Relaxed structures: Fm-3m Pt(100) on Pnma CaSc2O4(100)

9 cells of Pt(100) on 2 of CaSc2O4(100), with [01-3] along [010]; the film is strained by +3.0% and −2.9% in the plane and +0.2% along its normal. The learned potential PET-MAD placed the film on the substrate, for up to three pairs of terminations. DFT then relaxed up to 6 Å on each side of the interface, with the rest of the substrate held and the rest of the film rigid, and the same atoms of each slab alone.

The interface (Ca16O64Pt54Sc32), relaxed in r2SCAN+rVV10:
166
Lattice="-6.2789 0 0 -3.1395 -11.1033 0 0 0 43.2" pbc="T T F"
Ca -3.92 -1.827 6.668
Ca -0.78 -1.827 6.668
O -5.492 -3.459 6.806
O -2.353 -3.459 6.806
O -5.492 -0.228 7.37
O -2.353 -0.228 7.37
O -7.063 -6.345 7.976
O -3.924 -6.345 7.976
Sc -7.064 -4.368 7.965
Sc -3.924 -4.368 7.965
Sc -7.064 -9.936 8.074
Sc -3.924 -9.936 8.074
O -8.633 -8.811 8.541
O -5.494 -8.811 8.541
O -3.923 -2.338 8.931
O -0.783 -2.338 8.931
Sc -5.493 -6.789 9.17
Sc -2.353 -6.789 9.17
O -5.491 -4.675 9.424
O -2.352 -4.675 9.424
Sc -5.492 -1.22 9.518
Sc -2.353 -1.22 9.518
O -7.063 -10.841 9.846
O -3.924 -10.841 9.846
O -7.064 -7.482 10.645
O -3.925 -7.482 10.645
Ca -8.635 -9.281 11.011
Ca -5.495 -9.281 11.011
Ca -7.062 -3.928 11.047
Ca -3.923 -3.928 11.047
O -5.494 -1.902 11.435
O -2.355 -1.902 11.435
O -5.494 -5.29 12.208
O -2.355 -5.29 12.208
O -7.064 -10.259 12.626
O -3.924 -10.259 12.626
Sc -7.064 -6.74 12.626
Sc -3.924 -6.74 12.626
Sc -3.924 -1.245 12.713
Sc -0.785 -1.245 12.713
O -5.494 -7.95 13.184
O -2.355 -7.95 13.184
O -7.064 -3.153 13.576
O -3.924 -3.153 13.576
Sc -8.633 -9.858 14.048
Sc -5.494 -9.858 14.048
Sc -5.494 -4.363 14.134
Sc -2.355 -4.363 14.134
O -5.494 -0.845 14.135
O -2.355 -0.845 14.135
O -7.064 -5.813 14.552
O -3.924 -5.813 14.552
O -7.064 -9.188 15.342
O -3.924 -9.188 15.342
Ca -5.494 -7.251 15.682
Ca -2.355 -7.251 15.682
Ca -3.924 -1.7 15.789
Ca -0.785 -1.7 15.789
O -5.494 -3.636 16.129
O -2.355 -3.636 16.129
O -5.494 -0.261 16.919
O -2.355 -0.261 16.919
Sc -7.064 -9.915 17.337
Sc -3.924 -9.915 17.337
O -7.064 -6.396 17.337
O -3.924 -6.396 17.337
Sc -7.064 -4.306 17.423
Sc -3.924 -4.306 17.423
O -8.633 -8.705 17.895
O -5.494 -8.705 17.895
O -3.924 -2.398 18.287
O -0.785 -2.398 18.287
Sc -5.494 -6.797 18.759
Sc -2.355 -6.797 18.759
O -5.494 -4.707 18.845
O -2.355 -4.707 18.845
Sc -5.494 -1.189 18.845
Sc -2.355 -1.189 18.845
O -7.064 -10.842 19.263
O -3.924 -10.842 19.263
O -7.063 -7.464 20.019
O -3.925 -7.465 20.021
Ca -8.636 -9.438 20.38
Ca -5.496 -9.446 20.364
Ca -7.064 -3.808 20.488
Ca -3.919 -3.805 20.489
O -5.492 -1.924 20.867
O -2.358 -1.906 20.875
O -5.487 -5.28 21.635
O -2.352 -5.287 21.635
O -7.059 -10.305 22.027
O -3.957 -10.303 22.023
Sc -7.061 -6.745 21.967
Sc -3.919 -6.749 21.967
Sc -3.951 -1.321 22.292
Sc -0.769 -1.316 22.273
O -2.353 -7.975 22.492
O -5.498 -7.947 22.508
O -7.065 -3.275 22.928
O -3.912 -3.273 22.946
Sc -8.654 -9.958 23.398
Sc -5.523 -9.87 23.379
Sc -5.494 -4.381 23.515
Sc -2.346 -4.394 23.526
O -5.504 -0.828 23.499
O -2.352 -0.813 23.657
O -7.049 -5.858 23.914
O -3.902 -5.861 23.918
O -7.093 -9.093 24.596
O -3.967 -9.062 24.559
Ca -2.312 -7.335 24.797
Ca -5.448 -7.251 24.893
Pt -2.118 -0.986 25.718
Pt -7.07 -9.789 26.55
Pt -4.234 -9.804 26.451
Pt -3.828 -2.72 26.519
Pt -1.094 -3.274 26.63
Pt -5.721 -0.878 26.663
Pt -5.292 -4.821 26.791
Pt -2.683 -5.401 26.936
Pt -6.809 -7.053 27.366
Pt -2.844 -8.008 27.646
Pt -1.77 -1.311 28.331
Pt -5.569 -2.601 28.743
Pt -4.113 -0.176 28.681
Pt -5.789 -8.939 28.766
Pt -4.547 -6.434 28.792
Pt -3.424 -10.226 28.863
Pt -7.007 -4.997 28.879
Pt -3.098 -3.722 28.893
Pt -5.411 -10.735 30.7
Pt -7.826 -9.407 30.673
Pt -3.985 -8.233 30.714
Pt -6.479 -7.005 30.699
Pt -2.628 -5.784 30.688
Pt -5.054 -4.485 30.727
Pt -3.644 -1.974 30.747
Pt -1.213 -3.201 30.75
Pt -6.088 -0.837 30.762
Pt -3.485 -10.062 32.677
Pt -5.927 -8.828 32.677
Pt -8.368 -7.595 32.677
Pt -4.531 -6.361 32.677
Pt -6.973 -5.127 32.677
Pt -3.136 -3.894 32.677
Pt -5.578 -2.66 32.677
Pt -1.741 -1.426 32.677
Pt -4.183 -0.192 32.677
Pt -5.404 -10.678 34.639
Pt -7.846 -9.445 34.639
Pt -4.008 -8.211 34.639
Pt -6.45 -6.977 34.639
Pt -2.613 -5.744 34.639
Pt -5.055 -4.51 34.639
Pt -1.218 -3.276 34.639
Pt -3.66 -2.043 34.639
Pt -6.102 -0.809 34.639
Pt -3.485 -10.061 36.553
Pt -5.926 -8.827 36.553
Pt -8.368 -7.593 36.553
Pt -4.531 -6.359 36.553
Pt -6.973 -5.126 36.553
Pt -3.136 -3.892 36.553
Pt -5.577 -2.658 36.553
Pt -1.74 -1.425 36.553
Pt -4.182 -0.191 36.553

The strained slab of Fm-3m Pt(100) alone (Pt54), relaxed in r2SCAN+rVV10:
54
Lattice="-6.2789 0 0 -3.1395 -11.1033 0 0 0 23.04" pbc="T T F"
Pt -5.37 -10.701 6.665
Pt -7.812 -9.466 6.665
Pt -3.974 -8.233 6.665
Pt -6.417 -7 6.665
Pt -2.579 -5.766 6.666
Pt -5.02 -4.53 6.666
Pt -1.184 -3.299 6.664
Pt -3.628 -2.068 6.666
Pt -6.068 -0.831 6.667
Pt -3.456 -10.088 8.576
Pt -5.899 -8.854 8.577
Pt -8.342 -7.62 8.578
Pt -4.504 -6.386 8.577
Pt -6.945 -5.152 8.577
Pt -3.108 -3.919 8.579
Pt -5.55 -2.684 8.58
Pt -1.714 -1.451 8.577
Pt -4.154 -0.217 8.576
Pt -5.381 -10.705 10.539
Pt -7.823 -9.472 10.538
Pt -3.986 -8.239 10.539
Pt -6.428 -7.005 10.539
Pt -2.591 -5.771 10.539
Pt -5.032 -4.538 10.54
Pt -1.195 -3.303 10.539
Pt -3.636 -2.068 10.539
Pt -6.078 -0.836 10.539
Pt -3.464 -10.088 12.499
Pt -5.905 -8.855 12.499
Pt -8.347 -7.621 12.499
Pt -4.51 -6.387 12.499
Pt -6.952 -5.154 12.499
Pt -3.115 -3.92 12.499
Pt -5.557 -2.686 12.499
Pt -1.72 -1.452 12.499
Pt -4.161 -0.219 12.499
Pt -5.383 -10.705 14.461
Pt -7.824 -9.471 14.461
Pt -3.987 -8.238 14.461
Pt -6.429 -7.004 14.461
Pt -2.592 -5.77 14.461
Pt -5.034 -4.536 14.461
Pt -1.197 -3.303 14.461
Pt -3.638 -2.069 14.461
Pt -6.08 -0.835 14.461
Pt -3.463 -10.087 16.375
Pt -5.905 -8.853 16.375
Pt -8.347 -7.62 16.375
Pt -4.51 -6.386 16.375
Pt -6.952 -5.152 16.375
Pt -3.114 -3.918 16.375
Pt -5.556 -2.685 16.375
Pt -1.719 -1.451 16.375
Pt -4.161 -0.217 16.375
